Relaxed structures: Cmc21 Rb2Se3(010) on Fm-3m LaN(100)

2 cells of Rb2Se3(010) on 9 of LaN(100), with [101] along [011]; the film is strained by +1.6% and +0.7% in the plane and −0.5% along its normal. The learned potential PET-MAD placed the film on the substrate, for up to three pairs of terminations. DFT then relaxed up to 6 Å on each side of the interface, with the rest of the substrate held and the rest of the film rigid, and the same atoms of each slab alone.

The interface (81 La, 81 N, 40 Rb and 60 Se atoms), relaxed in r2SCAN+rVV10:
262
Lattice="11.2218 0 0 0 11.2218 0 0 0 64" pbc="T T F"
La 0.002 0.002 7.623
La 3.743 0.002 7.623
La 7.484 0.002 7.623
La 0.002 3.743 7.623
La 3.743 3.743 7.623
La 7.484 3.743 7.623
La 0.002 7.484 7.623
La 3.743 7.484 7.623
La 7.484 7.484 7.623
N 1.864 1.858 7.716
N 5.604 1.858 7.716
N 9.345 1.858 7.716
N 1.864 5.598 7.716
N 5.604 5.598 7.716
N 9.345 5.598 7.716
N 1.864 9.339 7.716
N 5.604 9.339 7.716
N 9.345 9.339 7.716
N 3.737 0.003 10.068
N 7.477 0.003 10.068
N 11.218 0.003 10.068
La 1.873 1.87 10.149
La 5.614 1.87 10.149
La 9.354 1.87 10.149
N 3.737 3.743 10.068
N 7.477 3.743 10.068
N 11.218 3.743 10.068
La 1.873 5.611 10.149
La 5.614 5.611 10.149
La 9.354 5.611 10.149
N 3.737 7.484 10.068
N 7.477 7.484 10.068
N 11.218 7.484 10.068
La 1.873 9.352 10.149
La 5.614 9.352 10.149
La 9.354 9.352 10.149
La 0 0 12.744
La 3.741 0 12.744
La 7.481 0 12.744
N 1.87 1.87 12.744
N 5.611 1.87 12.744
N 9.351 1.87 12.744
La 0 3.741 12.744
La 3.741 3.741 12.744
La 7.481 3.741 12.744
N 1.87 5.611 12.744
N 5.611 5.611 12.744
N 9.351 5.611 12.744
La 0 7.481 12.744
La 3.741 7.481 12.744
La 7.481 7.481 12.744
N 1.87 9.351 12.744
N 5.611 9.351 12.744
N 9.351 9.351 12.744
N 0 0 15.389
N 3.741 0 15.389
N 7.481 0 15.389
La 1.87 1.87 15.389
La 5.611 1.87 15.389
La 9.351 1.87 15.389
N 0 3.741 15.389
N 3.741 3.741 15.389
N 7.481 3.741 15.389
La 1.87 5.611 15.389
La 5.611 5.611 15.389
La 9.351 5.611 15.389
N 0 7.481 15.389
N 3.741 7.481 15.389
N 7.481 7.481 15.389
La 1.87 9.351 15.389
La 5.611 9.351 15.389
La 9.351 9.351 15.389
La 0 0 18.034
La 3.741 0 18.034
La 7.481 0 18.034
N 1.87 1.87 18.034
N 5.611 1.87 18.034
N 9.351 1.87 18.034
La 0 3.741 18.034
La 3.741 3.741 18.034
La 7.481 3.741 18.034
N 1.87 5.611 18.034
N 5.611 5.611 18.034
N 9.351 5.611 18.034
La 0 7.481 18.034
La 3.741 7.481 18.034
La 7.481 7.481 18.034
N 1.87 9.351 18.034
N 5.611 9.351 18.034
N 9.351 9.351 18.034
N 0 0 20.679
N 3.741 0 20.679
N 7.481 0 20.679
La 1.87 1.87 20.679
La 5.611 1.87 20.679
La 9.351 1.87 20.679
N 0 3.741 20.679
N 3.741 3.741 20.679
N 7.481 3.741 20.679
La 1.87 5.611 20.679
La 5.611 5.611 20.679
La 9.351 5.611 20.679
N 0 7.481 20.679
N 3.741 7.481 20.679
N 7.481 7.481 20.679
La 1.87 9.351 20.679
La 5.611 9.351 20.679
La 9.351 9.351 20.679
La 0 0 23.324
La 3.741 0 23.324
La 7.481 0 23.324
N 1.87 1.87 23.324
N 5.611 1.87 23.324
N 9.351 1.87 23.324
La 0 3.741 23.324
La 3.741 3.741 23.324
La 7.481 3.741 23.324
N 1.87 5.611 23.324
N 5.611 5.611 23.324
N 9.351 5.611 23.324
La 0 7.481 23.324
La 3.741 7.481 23.324
La 7.481 7.481 23.324
N 1.87 9.351 23.324
N 5.611 9.351 23.324
N 9.351 9.351 23.324
La 1.923 1.837 25.99
La 5.627 1.845 25.986
La 9.318 1.884 26.008
N 7.513 3.744 25.953
La 1.883 5.588 25.967
La 5.636 5.55 25.999
La 9.326 5.594 25.99
N 11.216 7.475 26.033
La 1.884 9.367 25.956
La 5.592 9.37 26.003
La 9.329 9.358 26.02
N 3.763 11.212 25.967
N 3.742 3.727 26.115
N 11.214 3.761 26.073
N 3.721 7.471 26.054
N 7.483 7.47 26.133
N 7.481 11.206 26.094
N 11.219 11.219 26.095
N 1.899 9.436 28.303
N 1.851 1.989 28.398
N 5.598 1.987 28.374
N 1.803 5.724 28.423
N 5.589 5.747 28.411
N 9.345 5.652 28.39
La 11.198 0.027 28.539
N 9.337 1.958 28.482
La 0.085 3.714 28.5
La 3.731 7.388 28.498
La 0.043 7.458 28.53
N 5.581 9.418 28.472
N 9.308 9.547 28.471
La 3.796 3.63 28.614
La 7.377 7.469 28.58
La 7.478 11.193 28.647
La 3.813 11.208 28.733
La 7.45 3.627 28.756
Se 9.424 5.68 30.312
Se 1.774 9.279 30.27
Rb 10.137 2.341 31.65
Se 4.186 0.711 31.848
Rb 9.627 9.26 31.833
Se 6.913 3.33 31.922
Rb 1.805 5.739 31.928
Rb 4.723 8.599 31.887
Se 6.528 0.988 32.149
Se 1.264 8.639 33.238
Se 0.902 0.697 33.745
Se 6.711 6.505 33.671
Se 1.201 3.155 34.117
Se 7.171 8.793 34.203
Se 9.82 0.491 34.341
Se 4.435 6.213 34.276
Rb 4.657 2.778 34.599
Rb 9.058 4.002 34.938
Rb 3.652 9.798 35.009
Rb 10.338 8.588 35.623
Rb 7.622 0.037 36.857
Rb 2.011 5.647 36.857
Rb 0.783 1.259 37.093
Rb 6.394 6.87 37.093
Se 4.237 0.476 37.783
Se 7.155 3.429 37.794
Se 9.848 6.087 37.783
Se 1.544 9.04 37.794
Se 9.467 3.787 38.316
Se 3.856 9.398 38.316
Se 3.858 3.787 39.121
Se 9.469 9.398 39.121
Se 1.546 3.435 39.647
Se 7.157 9.046 39.647
Se 9.844 0.476 39.658
Se 4.233 6.087 39.658
Rb 6.394 1.26 40.347
Rb 0.783 6.871 40.347
Rb 2.01 0.037 40.578
Rb 7.62 5.648 40.578
Rb 10.427 2.842 42.237
Rb 4.816 8.453 42.237
Rb 3.589 4.065 42.473
Rb 9.2 9.676 42.473
Se 4.35 0.624 43.174
Se 7.042 3.281 43.162
Se 9.96 6.235 43.174
Se 1.431 8.892 43.162
Se 6.662 0.981 43.696
Se 1.051 6.592 43.696
Se 1.053 0.981 44.5
Se 6.663 6.592 44.5
Se 9.963 0.63 45.026
Se 1.427 3.281 45.038
Se 4.352 6.24 45.026
Se 7.038 8.892 45.038
Rb 9.199 4.065 45.727
Rb 3.588 9.676 45.727
Rb 4.815 2.843 45.957
Rb 10.426 8.453 45.957
Rb 7.622 0.037 47.616
Rb 2.011 5.647 47.616
Rb 0.783 1.259 47.852
Rb 6.394 6.87 47.852
Se 4.237 0.476 48.542
Se 9.848 6.087 48.542
Se 7.155 3.429 48.553
Se 1.544 9.04 48.553
Se 9.467 3.787 49.075
Se 3.856 9.398 49.075
Se 3.858 3.787 49.88
Se 9.469 9.398 49.88
Se 9.844 0.476 50.417
Se 1.546 3.435 50.406
Se 4.233 6.087 50.417
Se 7.157 9.046 50.406
Rb 6.394 1.26 51.106
Rb 0.783 6.871 51.106
Rb 2.01 0.037 51.337
Rb 7.62 5.648 51.337
Rb 10.446 2.815 52.966
Rb 4.835 8.426 52.966
Rb 3.553 4.094 53.193
Rb 9.164 9.704 53.193
Se 4.356 0.617 53.983
Se 7.027 3.302 53.973
Se 9.967 6.228 53.983
Se 1.417 8.913 53.973
Se 6.674 0.988 54.49
Se 1.063 6.599 54.49
Se 1.051 1.012 55.332
Se 6.662 6.623 55.332
Se 9.961 0.634 55.802
Se 1.404 3.321 55.815
Se 4.35 6.245 55.802
Se 7.015 8.932 55.815
Rb 9.331 3.917 56.429
Rb 3.72 9.528 56.429
Rb 4.673 2.971 56.536
Rb 10.284 8.582 56.536

The strained slab of Cmc21 Rb2Se3(010) alone (40 Rb and 60 Se atoms), relaxed in r2SCAN+rVV10:
100
Lattice="11.2218 0 0 0 11.2218 0 0 0 38.4" pbc="T T F"
Rb 10.309 2.93 6.767
Rb 4.699 8.544 6.768
Rb 3.751 3.863 6.867
Rb 9.366 9.469 6.865
Se 4.372 0.589 7.514
Se 7.038 3.274 7.491
Se 9.985 6.197 7.515
Se 1.429 8.883 7.493
Se 6.684 0.965 7.978
Se 1.074 6.574 7.981
Se 1.087 0.94 8.809
Se 6.698 6.551 8.809
Se 9.991 0.572 9.308
Se 1.441 3.254 9.325
Se 4.381 6.184 9.311
Se 7.053 8.867 9.323
Rb 9.189 4.038 10.102
Rb 3.58 9.651 10.103
Rb 4.858 2.775 10.333
Rb 10.467 8.387 10.336
Rb 2.037 5.599 11.955
Rb 7.648 11.21 11.955
Rb 0.809 1.212 12.19
Rb 6.42 6.822 12.19
Se 4.263 0.428 12.88
Se 7.181 3.381 12.891
Se 9.874 6.039 12.88
Se 1.57 8.992 12.891
Se 9.494 3.739 13.414
Se 3.883 9.35 13.414
Se 3.884 3.739 14.218
Se 9.495 9.35 14.218
Se 1.573 3.387 14.744
Se 7.183 8.998 14.744
Se 9.87 0.428 14.755
Se 4.259 6.039 14.755
Rb 6.42 1.212 15.445
Rb 0.809 6.823 15.445
Rb 7.647 5.6 15.675
Rb 2.036 11.211 15.675
Rb 10.453 2.794 17.334
Rb 4.843 8.405 17.334
Rb 3.615 4.017 17.57
Rb 9.226 9.628 17.57
Se 4.376 0.576 18.271
Se 7.068 3.234 18.259
Se 9.987 6.187 18.271
Se 1.457 8.844 18.259
Se 6.688 0.933 18.793
Se 1.077 6.544 18.793
Se 1.079 0.933 19.597
Se 6.69 6.544 19.597
Se 9.989 0.582 20.123
Se 1.454 3.233 20.135
Se 4.378 6.193 20.123
Se 7.065 8.844 20.135
Rb 9.226 4.017 20.824
Rb 3.615 9.628 20.824
Rb 4.841 2.795 21.055
Rb 10.452 8.406 21.055
Rb 2.037 5.599 22.714
Rb 7.648 11.21 22.714
Rb 0.809 1.212 22.949
Rb 6.42 6.822 22.949
Se 4.263 0.428 23.639
Se 9.874 6.039 23.639
Se 7.181 3.381 23.65
Se 1.57 8.992 23.65
Se 9.494 3.739 24.173
Se 3.883 9.35 24.173
Se 3.884 3.739 24.977
Se 9.495 9.35 24.977
Se 9.87 0.428 25.514
Se 1.573 3.387 25.503
Se 4.259 6.039 25.514
Se 7.183 8.998 25.503
Rb 6.42 1.212 26.204
Rb 0.809 6.823 26.204
Rb 7.647 5.6 26.434
Rb 2.036 11.211 26.434
Rb 10.473 2.767 28.064
Rb 4.862 8.378 28.064
Rb 3.579 4.046 28.291
Rb 9.19 9.657 28.291
Se 4.382 0.57 29.081
Se 7.054 3.254 29.07
Se 9.993 6.18 29.081
Se 1.443 8.865 29.07
Se 6.701 0.94 29.587
Se 1.09 6.551 29.587
Se 1.077 0.964 30.429
Se 6.688 6.575 30.429
Se 9.987 0.586 30.899
Se 1.431 3.273 30.912
Se 4.376 6.197 30.899
Se 7.042 8.884 30.912
Rb 9.357 3.87 31.526
Rb 3.746 9.48 31.526
Rb 4.7 2.923 31.633
Rb 10.311 8.534 31.633
